Relaxed structures from a DFT study of F at the Σ3 (112)[1-10] symmetric tilt grain boundary in bcc W

They can include metastable forms and reference structures, such as a clean host or a free molecule. Learned potentials proposed many of the starting structures, and made any amorphous part.

A periodic cell (1 F and 119 W atoms), relaxed in r2SCAN with the first 18 atoms held:
120
Lattice="8.9633 0 0 4.4816 8.2333 0 0 0 26.0521" pbc="T T T"
W 4.482 0.479 0
W 8.963 0.479 0
W 4.482 3.223 0
W 8.963 3.223 0
W 4.482 5.967 0
W 8.963 5.967 0
W 2.241 2.288 1.37
W 6.722 2.288 1.37
W 6.722 5.033 1.37
W 11.204 5.033 1.37
W 6.722 7.777 1.37
W 11.204 7.777 1.37
W 2.241 2.288 24.682
W 6.722 2.288 24.682
W 6.722 5.033 24.682
W 11.204 5.033 24.682
W 6.722 7.777 24.682
W 11.204 7.777 24.682
W 4.482 1.374 2.634
W 8.964 1.375 2.635
W 4.482 4.12 2.634
W 8.963 4.12 2.634
W 4.481 6.863 2.633
W 8.963 6.863 2.632
W 2.24 0.438 3.936
W 6.722 0.441 3.934
W 2.241 3.186 3.932
W 6.722 3.184 3.933
W 6.722 5.93 3.934
W 11.204 5.929 3.933
W 4.481 2.268 5.219
W 8.963 2.269 5.219
W 4.486 5.014 5.218
W 8.959 5.014 5.219
W 4.482 7.761 5.223
W 8.963 7.761 5.223
W 2.241 1.354 6.517
W 6.722 1.35 6.523
W 2.241 4.089 6.522
W 6.722 4.092 6.52
W 6.723 6.844 6.528
W 11.204 6.839 6.512
W 4.482 0.439 7.818
W 8.965 0.439 7.817
W 4.48 3.18 7.812
W 8.967 3.181 7.811
W 4.479 5.921 7.8
W 8.967 5.922 7.8
W 2.241 2.236 9.13
W 6.724 2.257 9.111
W 6.724 5.008 9.094
W 11.204 5.008 9.097
W 11.204 7.748 9.1
W 6.723 7.755 9.121
W 4.476 1.325 10.417
W 8.971 1.326 10.415
W 4.475 4.072 10.389
W 8.973 4.074 10.388
W 4.479 6.82 10.363
W 8.967 6.822 10.369
W 6.723 5.914 11.596
W 6.728 0.41 11.661
W 2.243 3.157 11.655
W 6.725 3.205 11.659
W 11.207 5.89 11.67
F 6.688 8.153 12.352
W 4.513 2.309 13.008
W 8.935 2.313 13.01
W 4.5 5.038 13.017
W 8.95 5.041 13.018
W 4.52 7.764 12.983
W 8.945 7.771 12.992
W 6.725 0.498 14.381
W 2.248 0.571 14.376
W 2.244 3.245 14.37
W 6.725 3.232 14.396
W 6.728 5.961 14.427
W 11.208 6.004 14.385
W 8.979 1.399 15.65
W 4.489 6.896 15.63
W 8.964 6.895 15.633
W 4.473 1.401 15.653
W 4.479 4.146 15.653
W 8.974 4.146 15.653
W 2.244 2.33 16.947
W 6.727 2.322 16.949
W 11.208 5.077 16.943
W 6.726 7.814 16.934
W 11.207 7.819 16.94
W 6.726 5.068 16.954
W 4.484 0.487 18.23
W 8.967 0.487 18.229
W 4.484 3.233 18.236
W 8.967 3.233 18.235
W 4.483 5.979 18.234
W 8.967 5.979 18.234
W 2.242 1.393 19.531
W 6.725 1.395 19.533
W 6.724 4.14 19.535
W 11.206 4.141 19.533
W 6.724 6.883 19.532
W 11.206 6.885 19.532
W 4.482 2.301 20.829
W 8.963 2.301 20.829
W 4.482 5.047 20.829
W 8.964 5.046 20.829
W 4.482 7.79 20.83
W 8.964 7.79 20.83
W 2.241 0.464 22.118
W 6.723 0.463 22.12
W 2.241 3.208 22.117
W 6.723 3.208 22.119
W 6.723 5.952 22.117
W 11.204 5.952 22.118
W 4.482 1.387 23.417
W 8.963 1.387 23.417
W 4.482 4.131 23.417
W 8.963 4.131 23.417
W 4.482 6.875 23.417
W 8.963 6.875 23.416

A periodic cell (1 F and 120 W atoms), relaxed in r2SCAN with the first 18 atoms held:
121
Lattice="8.9633 0 0 4.4816 8.2333 0 0 0 26.0521" pbc="T T T"
W 4.482 0.479 0
W 8.963 0.479 0
W 4.482 3.223 0
W 8.963 3.223 0
W 4.482 5.967 0
W 8.963 5.967 0
W 2.241 2.288 1.37
W 6.722 2.288 1.37
W 6.722 5.033 1.37
W 11.204 5.033 1.37
W 6.722 7.777 1.37
W 11.204 7.777 1.37
W 2.241 2.288 24.682
W 6.722 2.288 24.682
W 6.722 5.033 24.682
W 11.204 5.033 24.682
W 6.722 7.777 24.682
W 11.204 7.777 24.682
W 4.482 1.379 2.623
W 8.964 1.379 2.623
W 4.482 4.123 2.623
W 8.964 4.123 2.623
W 4.481 6.868 2.624
W 8.963 6.867 2.624
W 6.722 0.449 3.917
W 2.24 0.451 3.917
W 2.241 3.193 3.916
W 6.722 3.193 3.918
W 6.722 5.938 3.919
W 11.203 5.938 3.918
W 4.482 2.281 5.2
W 8.963 2.282 5.201
W 4.48 5.025 5.201
W 8.965 5.025 5.199
W 4.48 7.77 5.2
W 8.964 7.769 5.198
W 2.242 1.369 6.489
W 6.726 1.37 6.492
W 2.243 4.115 6.49
W 6.721 4.114 6.493
W 6.722 6.854 6.481
W 11.205 6.858 6.493
W 4.489 0.455 7.774
W 8.964 0.454 7.783
W 4.485 3.202 7.784
W 8.965 3.205 7.784
W 4.482 5.945 7.789
W 8.962 5.943 7.783
W 6.731 7.769 9.041
W 2.237 2.296 9.059
W 6.724 2.294 9.065
W 6.718 5.034 9.072
W 11.202 5.032 9.065
W 11.203 7.775 9.076
W 4.506 1.367 10.347
W 8.951 1.378 10.335
W 4.467 4.11 10.37
W 8.949 4.109 10.363
W 8.979 6.835 10.361
W 4.479 6.853 10.383
W 2.385 0.415 11.478
W 6.721 0.46 11.636
W 2.224 3.231 11.628
W 6.688 3.22 11.642
W 11.173 5.922 11.624
W 6.708 5.952 11.645
F 1.138 0.822 13.025
W 4.422 2.229 13.026
W 8.774 2.437 13.027
W 4.448 4.947 13.026
W 8.932 5.042 13.026
W 4.285 7.543 13.026
W 9.005 7.754 13.026
W 6.72 0.463 14.415
W 2.223 3.234 14.422
W 6.687 3.224 14.409
W 11.173 5.926 14.428
W 6.707 5.956 14.407
W 2.385 0.419 14.573
W 4.507 1.37 15.705
W 8.952 1.381 15.717
W 4.467 4.113 15.682
W 8.949 4.113 15.689
W 8.978 6.837 15.691
W 4.479 6.855 15.669
W 2.237 2.299 16.993
W 6.724 2.297 16.987
W 6.717 5.036 16.98
W 11.202 5.035 16.987
W 6.731 7.772 17.01
W 11.203 7.778 16.976
W 4.489 0.457 18.278
W 8.964 0.456 18.269
W 4.484 3.204 18.268
W 8.965 3.207 18.267
W 4.482 5.948 18.263
W 8.962 5.945 18.27
W 2.242 1.371 19.563
W 6.726 1.372 19.559
W 2.243 4.117 19.562
W 6.721 4.115 19.559
W 6.721 6.856 19.57
W 11.205 6.86 19.558
W 4.482 2.283 20.852
W 8.962 2.283 20.851
W 4.479 5.026 20.851
W 8.965 5.026 20.853
W 4.48 7.772 20.852
W 8.964 7.771 20.854
W 6.722 0.45 22.135
W 2.24 0.452 22.135
W 2.24 3.195 22.136
W 6.722 3.195 22.134
W 6.722 5.939 22.133
W 11.203 5.939 22.134
W 4.482 1.379 23.428
W 8.963 1.379 23.429
W 4.481 4.124 23.429
W 8.963 4.124 23.429
W 4.481 6.868 23.428
W 8.963 6.868 23.428

A periodic cell (1 F and 120 W atoms), relaxed in r2SCAN with the first 18 atoms held:
121
Lattice="8.9633 0 0 4.4816 8.2333 0 0 0 26.0521" pbc="T T T"
W 4.482 0.479 0
W 8.963 0.479 0
W 4.482 3.223 0
W 8.963 3.223 0
W 4.482 5.967 0
W 8.963 5.967 0
W 2.241 2.288 1.37
W 6.722 2.288 1.37
W 6.722 5.033 1.37
W 11.204 5.033 1.37
W 6.722 7.777 1.37
W 11.204 7.777 1.37
W 2.241 2.288 24.682
W 6.722 2.288 24.682
W 6.722 5.033 24.682
W 11.204 5.033 24.682
W 6.722 7.777 24.682
W 11.204 7.777 24.682
W 4.482 1.379 2.626
W 8.963 1.379 2.626
W 4.482 4.123 2.626
W 8.963 4.124 2.625
W 4.482 6.868 2.627
W 8.963 6.868 2.626
W 2.241 0.452 3.922
W 6.722 0.451 3.921
W 2.241 3.194 3.92
W 6.723 3.195 3.923
W 6.722 5.939 3.921
W 11.204 5.937 3.92
W 4.482 2.281 5.205
W 8.963 2.281 5.205
W 4.48 5.026 5.206
W 8.964 5.026 5.205
W 4.481 7.772 5.206
W 8.964 7.771 5.205
W 2.242 1.368 6.499
W 6.724 1.37 6.5
W 2.241 4.113 6.499
W 6.724 4.113 6.496
W 6.723 6.856 6.492
W 11.204 6.862 6.496
W 4.482 0.457 7.795
W 8.965 0.457 7.792
W 4.484 3.202 7.792
W 8.966 3.201 7.794
W 4.486 5.947 7.789
W 8.962 5.948 7.79
W 2.242 2.287 9.091
W 6.722 2.289 9.076
W 6.729 5.032 9.075
W 11.206 5.05 9.053
W 6.724 7.767 9.07
W 11.206 7.78 9.079
W 4.482 1.364 10.384
W 8.961 1.359 10.379
W 4.481 4.12 10.364
W 8.965 4.112 10.375
W 4.471 6.848 10.375
W 8.977 6.843 10.373
W 2.265 3.326 11.545
W 2.267 0.318 11.578
W 6.715 0.454 11.635
W 6.706 3.202 11.642
W 6.726 5.931 11.649
W 11.207 5.957 11.643
F 1.894 1.912 13.026
W 4.575 2.3 13.026
W 8.743 2.284 13.027
W 4.491 5.01 13.026
W 8.96 5.017 13.026
W 4.441 7.714 13.026
W 8.993 7.762 13.026
W 6.713 0.456 14.417
W 6.704 3.204 14.409
W 6.725 5.933 14.402
W 11.206 5.96 14.409
W 2.267 0.321 14.475
W 2.263 3.327 14.506
W 4.481 1.366 15.667
W 8.961 1.36 15.673
W 4.481 4.121 15.687
W 8.964 4.114 15.677
W 4.471 6.85 15.676
W 8.976 6.845 15.679
W 2.243 2.289 16.961
W 6.721 2.29 16.976
W 6.729 5.034 16.977
W 11.206 5.052 16.999
W 6.724 7.769 16.982
W 11.205 7.781 16.973
W 4.482 0.458 18.257
W 8.964 0.458 18.259
W 4.483 3.203 18.26
W 8.966 3.202 18.257
W 4.485 5.948 18.263
W 8.962 5.949 18.262
W 2.241 1.369 19.553
W 6.723 1.372 19.551
W 2.24 4.114 19.553
W 6.723 4.115 19.556
W 6.722 6.857 19.56
W 11.204 6.864 19.556
W 4.481 2.282 20.847
W 8.963 2.283 20.847
W 4.479 5.027 20.846
W 8.964 5.027 20.846
W 4.48 7.773 20.846
W 8.964 7.772 20.847
W 2.24 0.452 22.13
W 6.722 0.451 22.131
W 2.24 3.194 22.132
W 6.722 3.196 22.129
W 6.721 5.94 22.13
W 11.204 5.938 22.131
W 4.482 1.38 23.425
W 8.963 1.38 23.426
W 4.481 4.123 23.427
W 8.963 4.124 23.426
W 4.481 6.868 23.426
W 8.963 6.868 23.425

A periodic cell (1 F and 119 W atoms), relaxed in r2SCAN with the first 18 atoms held:
120
Lattice="8.9633 0 0 4.4816 8.2333 0 0 0 26.0521" pbc="T T T"
W 4.482 0.479 0
W 8.963 0.479 0
W 4.482 3.223 0
W 8.963 3.223 0
W 4.482 5.967 0
W 8.963 5.967 0
W 2.241 2.288 1.37
W 6.722 2.288 1.37
W 6.722 5.033 1.37
W 11.204 5.033 1.37
W 6.722 7.777 1.37
W 11.204 7.777 1.37
W 2.241 2.288 24.682
W 6.722 2.288 24.682
W 6.722 5.033 24.682
W 11.204 5.033 24.682
W 6.722 7.777 24.682
W 11.204 7.777 24.682
W 4.481 1.417 2.639
W 8.963 1.416 2.639
W 4.481 4.159 2.639
W 8.963 4.161 2.637
W 4.481 6.905 2.64
W 8.964 6.906 2.638
W 2.24 0.522 3.942
W 6.721 0.523 3.942
W 2.24 3.263 3.939
W 6.722 3.263 3.939
W 6.718 6.008 3.938
W 11.207 6.008 3.938
W 4.481 2.383 5.236
W 8.963 2.383 5.23
W 4.481 5.125 5.234
W 8.963 5.12 5.236
W 4.481 7.877 5.236
W 8.963 7.871 5.225
W 2.241 1.507 6.531
W 6.723 1.507 6.531
W 6.727 4.246 6.525
W 11.202 4.246 6.525
W 6.726 6.987 6.515
W 11.201 6.987 6.516
W 4.482 0.612 7.815
W 8.964 0.619 7.836
W 8.964 3.341 7.846
W 4.483 3.357 7.828
W 4.483 6.108 7.806
W 8.964 6.114 7.809
W 2.244 2.472 9.13
W 6.722 2.471 9.13
W 6.736 5.216 9.104
W 11.193 5.215 9.104
W 6.721 7.965 9.088
W 11.208 7.965 9.087
W 4.483 1.588 10.416
W 4.483 4.388 10.387
W 8.964 4.353 10.381
W 4.484 7.072 10.35
W 8.966 7.072 10.402
F 8.964 1.322 11.055
W 2.176 0.882 11.679
W 6.795 0.884 11.679
W 2.281 3.641 11.723
W 6.688 3.641 11.723
W 6.7 6.363 11.717
W 11.231 6.363 11.716
W 8.967 2.092 13.048
W 4.486 2.052 13.086
W 4.486 4.784 13.108
W 8.967 4.782 13.071
W 8.968 7.559 13.073
W 4.486 7.49 13.16
W 2.244 0.209 14.332
W 6.726 0.208 14.331
W 2.229 2.945 14.363
W 6.741 2.945 14.363
W 6.739 5.69 14.363
W 11.195 5.69 14.364
W 4.485 1.172 15.647
W 8.966 1.166 15.645
W 8.967 3.912 15.65
W 8.967 6.665 15.644
W 4.485 3.911 15.657
W 4.485 6.657 15.664
W 2.242 2.105 16.933
W 6.726 2.105 16.932
W 6.726 4.854 16.94
W 11.206 4.853 16.94
W 6.726 7.598 16.937
W 11.205 7.598 16.937
W 4.484 0.309 18.236
W 8.966 0.308 18.239
W 4.484 3.051 18.242
W 8.966 3.052 18.237
W 4.484 5.796 18.244
W 8.965 5.796 18.238
W 2.242 1.25 19.531
W 6.724 1.25 19.53
W 2.241 3.994 19.531
W 6.724 3.994 19.53
W 6.724 6.74 19.529
W 11.205 6.74 19.53
W 4.482 2.193 20.833
W 8.964 2.194 20.833
W 4.482 4.938 20.832
W 8.964 4.938 20.831
W 4.482 7.682 20.833
W 8.964 7.682 20.832
W 2.241 0.388 22.117
W 6.723 0.388 22.116
W 2.242 3.132 22.118
W 6.723 3.133 22.118
W 6.722 5.876 22.119
W 11.204 5.876 22.118
W 4.482 1.344 23.419
W 8.963 1.346 23.419
W 4.482 4.089 23.42
W 8.963 4.089 23.42
W 4.482 6.834 23.418
W 8.963 6.834 23.418

A periodic cell (1 F and 119 W atoms), relaxed in r2SCAN with the first 18 atoms held:
120
Lattice="8.9633 0 0 4.4816 8.2333 0 0 0 26.0521" pbc="T T T"
W 4.482 0.479 0
W 8.963 0.479 0
W 4.482 3.223 0
W 8.963 3.223 0
W 4.482 5.967 0
W 8.963 5.967 0
W 2.241 2.288 1.37
W 6.722 2.288 1.37
W 6.722 5.033 1.37
W 11.204 5.033 1.37
W 6.722 7.777 1.37
W 11.204 7.777 1.37
W 2.241 2.288 24.682
W 6.722 2.288 24.682
W 6.722 5.033 24.682
W 11.204 5.033 24.682
W 6.722 7.777 24.682
W 11.204 7.777 24.682
W 4.482 1.377 2.631
W 8.965 1.377 2.633
W 4.483 4.122 2.632
W 8.964 4.122 2.631
W 4.482 6.866 2.632
W 8.964 6.866 2.63
W 2.243 0.446 3.928
W 6.724 0.446 3.929
W 2.244 3.19 3.929
W 6.724 3.191 3.927
W 6.724 5.936 3.929
W 11.207 5.936 3.929
W 4.484 2.277 5.216
W 8.966 2.274 5.214
W 4.486 5.021 5.217
W 8.965 5.023 5.214
W 4.485 7.766 5.218
W 8.966 7.767 5.214
W 2.247 1.365 6.517
W 6.727 1.363 6.51
W 2.247 4.11 6.506
W 6.724 4.108 6.511
W 6.723 6.854 6.513
W 11.214 6.853 6.509
W 4.489 0.448 7.807
W 8.969 0.453 7.814
W 4.486 3.192 7.811
W 8.972 3.196 7.792
W 4.489 5.94 7.813
W 8.968 5.944 7.803
W 2.249 2.277 9.093
W 6.728 2.277 9.094
W 6.726 5.025 9.089
W 11.218 5.027 9.087
W 6.73 7.769 9.099
W 11.211 7.765 9.092
W 8.996 4.102 10.33
W 4.487 1.347 10.394
W 8.975 1.362 10.401
W 4.479 4.088 10.397
W 4.493 6.84 10.396
W 8.969 6.842 10.394
W 6.736 3.161 11.593
W 2.236 0.448 11.671
W 6.73 0.414 11.653
W 2.238 3.18 11.663
W 6.746 5.918 11.651
W 11.215 5.917 11.653
W 4.509 2.221 13.024
F 8.238 2.906 13.026
W 9.062 4.923 13.026
W 4.507 5.045 13.025
W 8.978 7.718 13.024
W 4.475 7.767 13.025
W 6.729 0.43 14.399
W 2.233 0.471 14.377
W 2.241 3.202 14.39
W 6.745 5.938 14.4
W 11.213 5.936 14.4
W 6.737 3.182 14.458
W 8.976 1.376 15.649
W 4.488 1.361 15.656
W 4.48 4.102 15.654
W 8.997 4.118 15.723
W 4.494 6.854 15.654
W 8.968 6.857 15.657
W 2.249 2.291 16.958
W 6.729 2.291 16.956
W 6.727 5.039 16.962
W 11.219 5.041 16.965
W 6.731 7.783 16.951
W 11.212 7.778 16.959
W 4.49 0.459 18.244
W 8.969 0.464 18.236
W 4.487 3.203 18.241
W 4.489 5.951 18.238
W 8.968 5.955 18.249
W 8.971 3.207 18.259
W 2.247 1.375 19.534
W 6.727 1.373 19.542
W 2.247 4.12 19.545
W 6.724 4.118 19.541
W 6.724 6.864 19.538
W 11.214 6.863 19.543
W 4.484 2.285 20.835
W 8.966 2.282 20.837
W 4.485 5.029 20.835
W 8.965 5.032 20.837
W 4.485 7.774 20.834
W 8.965 7.776 20.837
W 2.243 0.451 22.123
W 6.724 0.451 22.123
W 2.243 3.196 22.122
W 6.724 3.196 22.124
W 6.723 5.941 22.122
W 11.207 5.942 22.122
W 4.483 1.38 23.42
W 8.964 1.381 23.419
W 4.482 4.125 23.42
W 8.964 4.126 23.42
W 4.482 6.869 23.419
W 8.964 6.869 23.422

A periodic cell (1 F and 120 W atoms), relaxed in r2SCAN with the first 18 atoms held:
121
Lattice="8.9633 0 0 4.4816 8.2333 0 0 0 26.0521" pbc="T T T"
W 4.482 0.479 0
W 8.963 0.479 0
W 4.482 3.223 0
W 8.963 3.223 0
W 4.482 5.967 0
W 8.963 5.967 0
W 2.241 2.288 1.37
W 6.722 2.288 1.37
W 6.722 5.033 1.37
W 11.204 5.033 1.37
W 6.722 7.777 1.37
W 11.204 7.777 1.37
W 2.241 2.288 24.682
W 6.722 2.288 24.682
W 6.722 5.033 24.682
W 11.204 5.033 24.682
W 6.722 7.777 24.682
W 11.204 7.777 24.682
W 4.481 1.378 2.624
W 8.963 1.378 2.624
W 4.481 4.122 2.624
W 8.962 4.122 2.624
W 4.481 6.866 2.624
W 8.962 6.867 2.624
W 2.238 0.448 3.919
W 6.721 0.447 3.919
W 2.238 3.191 3.919
W 6.721 3.192 3.919
W 6.72 5.936 3.92
W 11.202 5.936 3.919
W 4.479 2.278 5.203
W 8.96 2.278 5.202
W 4.478 5.024 5.201
W 8.96 5.024 5.201
W 4.479 7.77 5.199
W 8.96 7.77 5.201
W 2.238 1.365 6.496
W 6.72 1.365 6.494
W 2.236 4.109 6.493
W 6.719 4.109 6.493
W 6.72 6.856 6.493
W 11.2 6.855 6.495
W 8.961 0.449 7.792
W 4.479 0.455 7.789
W 4.478 3.195 7.783
W 8.96 3.197 7.784
W 4.48 5.938 7.776
W 8.96 5.947 7.78
W 2.231 2.284 9.072
W 6.716 2.283 9.067
W 6.717 5.032 9.065
W 11.2 5.027 9.065
W 6.721 7.777 9.077
W 11.201 7.772 9.075
W 8.954 4.121 10.337
W 4.487 1.357 10.379
W 8.958 1.361 10.372
W 4.463 4.092 10.356
W 4.474 6.828 10.356
W 8.966 6.847 10.366
W 2.262 0.421 11.612
W 6.736 0.442 11.647
W 2.224 3.194 11.641
W 6.693 3.221 11.616
W 6.731 5.938 11.626
W 11.186 5.91 11.625
W 8.84 2.513 12.88
W 4.411 7.535 12.864
W 4.474 2.242 13.008
W 4.492 4.947 12.994
W 8.945 5.069 13
W 9.009 7.774 13.021
F 0.582 0.945 13.919
W 6.701 0.469 14.422
W 6.721 3.213 14.401
W 2.271 3.259 14.401
W 6.717 5.949 14.391
W 11.218 5.952 14.402
W 2.443 0.371 14.454
W 4.518 1.37 15.689
W 4.491 4.11 15.667
W 8.973 4.128 15.664
W 4.478 6.836 15.674
W 9.004 6.834 15.683
W 8.935 1.438 15.827
W 2.254 2.3 16.97
W 6.726 2.307 16.996
W 6.735 5.045 16.969
W 11.214 5.042 16.979
W 6.735 7.783 16.976
W 11.212 7.78 16.976
W 4.491 0.46 18.265
W 8.968 0.458 18.281
W 4.484 3.211 18.261
W 8.971 3.223 18.279
W 4.489 5.949 18.261
W 8.973 5.95 18.261
W 2.248 1.376 19.554
W 6.725 1.376 19.563
W 2.248 4.119 19.554
W 6.725 4.121 19.556
W 6.727 6.863 19.555
W 11.21 6.863 19.558
W 4.485 2.286 20.85
W 8.966 2.285 20.85
W 4.486 5.031 20.847
W 8.966 7.776 20.848
W 8.968 5.034 20.852
W 4.485 7.771 20.855
W 2.244 0.452 22.133
W 6.724 0.451 22.135
W 2.244 3.196 22.132
W 6.724 3.197 22.132
W 6.725 5.94 22.131
W 11.205 5.94 22.131
W 4.483 1.38 23.427
W 8.964 1.382 23.428
W 4.482 4.125 23.427
W 8.964 4.125 23.427
W 4.483 6.869 23.428
W 8.964 6.87 23.428

A slab (1 F and 120 W atoms), relaxed in r2SCAN with the first 18 atoms held:
121
Lattice="8.9633 0 0 4.4816 8.2333 0 0 0 37.33" pbc="T T F"
W 2.239 2.252 17.942
W 6.721 2.252 17.942
W 6.721 4.997 17.942
W 11.203 4.997 17.942
W 6.721 7.741 17.942
W 11.203 7.741 17.942
W 4.48 0.487 19.323
W 8.961 0.487 19.323
W 4.48 3.231 19.323
W 8.962 3.231 19.323
W 4.48 5.976 19.323
W 8.962 5.976 19.323
W 2.239 2.33 20.679
W 6.721 2.33 20.679
W 6.721 5.074 20.679
W 11.203 5.074 20.679
W 6.721 7.819 20.679
W 11.203 7.819 20.679
W 4.489 2.188 6.504
W 8.971 2.188 6.504
W 4.489 4.932 6.504
W 8.971 4.932 6.504
W 4.489 7.677 6.504
W 8.971 7.677 6.504
W 2.247 0.42 7.601
W 6.728 0.42 7.601
W 2.247 3.164 7.601
W 6.728 3.164 7.601
W 6.729 5.909 7.601
W 11.21 5.909 7.601
W 4.487 1.377 8.912
W 8.968 1.377 8.912
W 4.486 4.121 8.912
W 8.968 4.121 8.912
W 4.487 6.865 8.912
W 8.968 6.865 8.912
W 2.244 2.276 10.196
W 6.726 2.276 10.196
W 6.726 5.02 10.196
W 11.207 5.02 10.196
W 6.726 7.765 10.196
W 11.207 7.765 10.196
W 4.484 0.435 11.521
W 8.966 0.435 11.521
W 4.484 3.179 11.521
W 8.966 3.179 11.521
W 4.484 5.924 11.521
W 8.966 5.924 11.521
W 2.242 1.341 12.796
W 6.724 1.341 12.796
W 2.242 4.085 12.796
W 6.724 4.085 12.796
W 6.724 6.829 12.796
W 11.206 6.829 12.796
W 4.482 2.265 14.095
W 8.964 2.265 14.095
W 4.482 5.009 14.095
W 8.964 5.009 14.095
W 4.482 7.754 14.095
W 8.964 7.754 14.095
W 2.241 0.425 15.376
W 6.722 0.426 15.376
W 2.241 3.17 15.376
W 6.722 3.17 15.376
W 6.722 5.914 15.376
W 11.204 5.915 15.376
W 4.481 1.354 16.684
W 8.963 1.354 16.684
W 4.481 4.098 16.684
W 8.963 4.098 16.684
W 4.481 6.843 16.684
W 8.963 6.843 16.684
W 4.481 1.416 21.954
W 8.963 1.415 21.955
W 4.481 4.159 21.954
W 8.963 4.159 21.955
W 4.481 6.904 21.954
W 8.963 6.904 21.954
W 2.24 0.494 23.25
W 6.721 0.494 23.248
W 2.24 3.239 23.248
W 6.721 3.239 23.248
W 6.721 5.983 23.246
W 11.203 5.982 23.247
W 4.48 2.315 24.536
W 8.963 2.315 24.536
W 4.482 5.06 24.536
W 8.961 5.06 24.536
W 4.482 7.804 24.535
W 8.961 7.804 24.534
W 2.241 1.415 25.815
W 6.722 1.412 25.813
W 6.722 4.157 25.814
W 11.204 4.153 25.815
W 6.722 6.904 25.821
W 11.204 6.898 25.812
W 4.478 0.502 27.137
W 8.967 0.502 27.138
W 4.477 3.25 27.141
W 8.968 3.25 27.141
W 4.479 5.991 27.137
W 8.965 5.992 27.137
W 2.242 2.34 28.437
W 6.723 2.352 28.414
W 6.724 5.096 28.419
W 11.204 5.092 28.423
W 6.723 7.819 28.404
W 11.205 7.838 28.416
W 4.471 1.384 29.713
W 8.975 1.383 29.713
W 4.471 4.129 29.743
W 8.977 4.128 29.743
W 4.494 6.885 29.733
W 8.953 6.885 29.734
W 6.724 0.426 30.813
W 6.723 3.136 30.818
W 6.724 5.921 30.828
W 11.206 5.917 30.824
W 2.242 0.399 30.905
W 2.243 3.196 30.879
F 2.243 1.824 32.453

A slab (1 F and 120 W atoms), relaxed in r2SCAN with the first 18 atoms held:
121
Lattice="8.9633 0 0 4.4816 8.2333 0 0 0 37.33" pbc="T T F"
W 2.239 2.252 17.942
W 6.721 2.252 17.942
W 6.721 4.997 17.942
W 11.203 4.997 17.942
W 6.721 7.741 17.942
W 11.203 7.741 17.942
W 4.48 0.487 19.323
W 8.961 0.487 19.323
W 4.48 3.231 19.323
W 8.962 3.231 19.323
W 4.48 5.976 19.323
W 8.962 5.976 19.323
W 2.239 2.33 20.679
W 6.721 2.33 20.679
W 6.721 5.074 20.679
W 11.203 5.074 20.679
W 6.721 7.819 20.679
W 11.203 7.819 20.679
W 4.489 2.188 6.503
W 8.971 2.188 6.503
W 4.489 4.932 6.503
W 8.971 4.932 6.503
W 4.489 7.677 6.503
W 8.971 7.677 6.503
W 2.247 0.42 7.601
W 6.729 0.42 7.601
W 2.247 3.164 7.601
W 6.729 3.164 7.601
W 6.729 5.909 7.601
W 11.21 5.909 7.601
W 4.487 1.377 8.912
W 8.968 1.377 8.912
W 4.487 4.121 8.912
W 8.968 4.121 8.912
W 4.487 6.865 8.912
W 8.968 6.865 8.912
W 2.244 2.276 10.196
W 6.726 2.276 10.196
W 6.726 5.021 10.196
W 11.207 5.02 10.196
W 6.726 7.765 10.196
W 11.207 7.765 10.196
W 4.484 0.435 11.52
W 8.966 0.435 11.521
W 4.484 3.18 11.52
W 8.966 3.18 11.52
W 4.484 5.924 11.521
W 8.966 5.924 11.521
W 2.243 1.341 12.796
W 6.724 1.341 12.796
W 2.243 4.085 12.796
W 6.724 4.085 12.796
W 6.724 6.83 12.796
W 11.206 6.83 12.796
W 4.482 2.265 14.095
W 8.964 2.265 14.095
W 4.482 5.009 14.095
W 8.964 5.009 14.095
W 4.482 7.754 14.095
W 8.964 7.754 14.095
W 2.241 0.425 15.376
W 6.722 0.426 15.376
W 2.241 3.17 15.376
W 6.723 3.17 15.376
W 6.722 5.914 15.376
W 11.204 5.915 15.376
W 4.481 1.354 16.685
W 8.963 1.354 16.684
W 4.481 4.098 16.684
W 8.963 4.098 16.684
W 4.481 6.843 16.684
W 8.963 6.843 16.684
W 4.481 1.415 21.953
W 8.962 1.415 21.953
W 4.481 4.16 21.954
W 8.963 4.16 21.955
W 4.481 6.904 21.954
W 8.963 6.904 21.953
W 2.24 0.494 23.243
W 6.721 0.493 23.249
W 6.722 3.239 23.248
W 6.722 5.983 23.248
W 11.203 5.985 23.247
W 2.24 3.236 23.25
W 4.48 2.316 24.534
W 8.964 2.316 24.535
W 4.48 5.06 24.535
W 8.963 5.06 24.535
W 4.482 7.806 24.537
W 8.961 7.806 24.537
W 2.241 1.414 25.827
W 6.723 1.412 25.812
W 6.722 4.155 25.816
W 11.204 4.161 25.81
W 6.722 6.9 25.812
W 11.204 6.896 25.818
W 4.489 0.504 27.134
W 8.956 0.503 27.134
W 4.478 3.25 27.137
W 8.967 3.251 27.137
W 4.479 5.992 27.143
W 8.966 5.992 27.143
W 2.241 2.337 28.373
W 6.723 2.36 28.418
W 6.723 5.098 28.421
W 11.205 5.071 28.438
W 6.724 7.835 28.413
W 11.205 7.84 28.421
W 4.463 1.413 29.717
W 8.984 1.412 29.716
W 4.481 6.883 29.736
W 8.967 6.882 29.735
W 4.455 4.128 29.753
W 8.993 4.128 29.752
W 2.243 0.409 30.793
W 6.724 0.445 30.82
W 6.725 3.157 30.823
W 6.723 5.88 30.831
W 11.206 5.96 30.819
W 2.243 3.178 31.019
F 2.241 3.363 32.888
